Relaxed structures: P63/mmc V2GaC(10-10) on P-3m1 Ag2F(01-11)

1 cell of V2GaC(10-10) on 2 of Ag2F(01-11), with [1-210] along [2-1-10]; the film is strained by +2.0% and −1.8% in the plane and +0.5% along its normal. The learned potential PET-MAD placed the film on the substrate, for up to three pairs of terminations. DFT then relaxed up to 6 Å on each side of the interface, with the rest of the substrate held and the rest of the film rigid, and the same atoms of each slab alone.

The interface (20 Ag, 10 C, 10 F, 10 Ga and 20 V atoms), relaxed in r2SCAN+rVV10:
70
Lattice="2.9698 0 0 0 12.5322 0 0 0 38.4" pbc="T T F"
F 0.004 4.149 6.997
F 1.489 10.415 6.997
Ag 1.485 6.084 7.144
Ag 0 12.35 7.144
Ag 1.479 2.232 7.221
Ag 2.964 8.498 7.221
F 1.49 3.204 9.545
Ag 0 5.103 9.457
F 0.005 9.47 9.545
Ag 1.485 11.369 9.457
Ag 2.964 1.238 9.579
Ag 1.479 7.504 9.579
Ag 1.485 4.062 11.806
Ag 0 10.328 11.806
Ag 1.485 0.161 11.931
F 0 2.111 11.869
Ag 0 6.427 11.931
F 1.485 8.377 11.869
Ag 1.48 9.366 14.076
Ag 2.967 3.078 14.188
Ag 1.482 5.406 14.233
Ag 2.963 11.76 14.203
F 1.479 1.103 14.422
F 2.969 7.327 14.445
Ag 2.955 8.444 16.445
Ag 1.472 10.811 16.397
Ag 1.481 2.488 16.56
Ag 2.964 4.761 16.604
F 1.461 0.398 17.454
F 1.466 6.59 17.455
Ga 2.95 9.891 18.547
V 1.464 7.632 19.104
V 1.463 12.083 19.145
C 2.947 0.587 19.924
C 2.949 6.6 19.904
V 1.464 5.659 20.845
Ga 1.464 9.859 20.838
V 1.463 1.535 20.863
Ga 2.948 3.597 21.569
V 2.949 7.792 21.633
V 2.948 11.927 21.657
C 1.463 0.463 22.513
C 1.464 6.725 22.5
V 2.947 1.537 23.357
V 2.949 5.652 23.352
Ga 2.948 9.856 23.352
Ga 1.463 3.595 24.139
V 1.464 7.803 24.167
V 1.462 11.912 24.172
C 2.946 0.46 25.036
C 2.949 6.726 25.036
V 1.462 1.528 25.875
V 1.465 5.657 25.878
Ga 1.464 9.858 25.879
Ga 2.949 3.591 26.706
V 2.949 7.835 26.689
V 2.949 11.882 26.69
C 1.463 0.408 27.535
C 1.465 6.778 27.535
V 2.948 1.513 28.377
V 2.951 5.672 28.376
Ga 2.952 9.858 28.481
Ga 1.464 3.592 29.104
V 1.466 7.814 29.221
V 1.466 11.898 29.22
C 2.951 0.335 30.154
C 2.951 6.844 30.156
V 1.469 1.542 30.669
V 1.468 5.637 30.669
Ga 2.951 3.586 31.472

The slab of P-3m1 Ag2F(01-11) alone (20 Ag and 10 F atoms), relaxed in r2SCAN+rVV10:
30
Lattice="2.9698 0 0 0 12.5322 0 0 0 23.04" pbc="T T F"
F 0.004 4.149 6.634
F 1.489 10.415 6.634
Ag 1.485 6.084 6.782
Ag 0 12.35 6.782
Ag 1.479 2.232 6.858
Ag 2.964 8.498 6.858
Ag 0 5.103 9.095
Ag 1.485 11.369 9.095
Ag 2.964 1.238 9.216
F 1.49 3.204 9.182
Ag 1.479 7.504 9.216
F 0.005 9.47 9.182
Ag 1.485 4.062 11.443
Ag 0 10.328 11.443
F 0 2.111 11.506
F 1.485 8.377 11.506
Ag 1.485 0.161 11.568
Ag 0 6.427 11.568
F 1.489 1.063 13.836
Ag 0.004 3.018 13.806
F 0.001 7.329 13.836
Ag 1.487 9.285 13.806
Ag 1.486 5.411 13.913
Ag 0.004 11.678 13.913
Ag 1.488 2.011 16.147
Ag 0.003 8.277 16.147
Ag 0.001 4.42 16.232
Ag 1.491 10.686 16.231
F 0.007 0.094 16.34
F 1.486 6.361 16.338

The strained slab of P63/mmc V2GaC(10-10) alone (10 C, 10 Ga and 20 V atoms), relaxed in r2SCAN+rVV10:
40
Lattice="2.9698 0 0 0 12.5322 0 0 0 25.92" pbc="T T F"
Ga 2.946 9.855 6.312
V 1.461 7.872 7.261
V 1.46 11.837 7.261
C 2.945 0.513 7.786
C 2.946 6.664 7.786
V 1.46 1.494 8.725
V 1.461 5.684 8.726
Ga 1.46 9.855 8.884
Ga 2.945 3.589 9.421
V 2.946 7.759 9.618
V 2.945 11.95 9.618
C 1.46 0.505 10.441
C 1.461 6.672 10.441
V 2.945 1.558 11.282
V 2.946 5.619 11.283
Ga 2.945 9.855 11.28
Ga 1.461 3.589 12.081
V 1.461 7.79 12.094
V 1.459 11.92 12.094
C 2.943 0.456 12.963
C 2.946 6.722 12.964
V 1.459 1.524 13.803
V 1.462 5.653 13.805
Ga 1.461 9.854 13.807
Ga 2.946 3.588 14.634
V 2.946 7.831 14.616
V 2.946 11.878 14.617
C 1.46 0.405 15.463
C 1.462 6.774 15.462
V 2.946 1.509 16.304
V 2.948 5.668 16.303
Ga 2.95 9.854 16.408
Ga 1.461 3.588 17.031
V 1.464 7.81 17.148
V 1.463 11.894 17.147
C 2.948 0.331 18.082
C 2.948 6.84 18.083
V 1.466 1.538 18.596
V 1.465 5.633 18.597
Ga 2.948 3.582 19.399
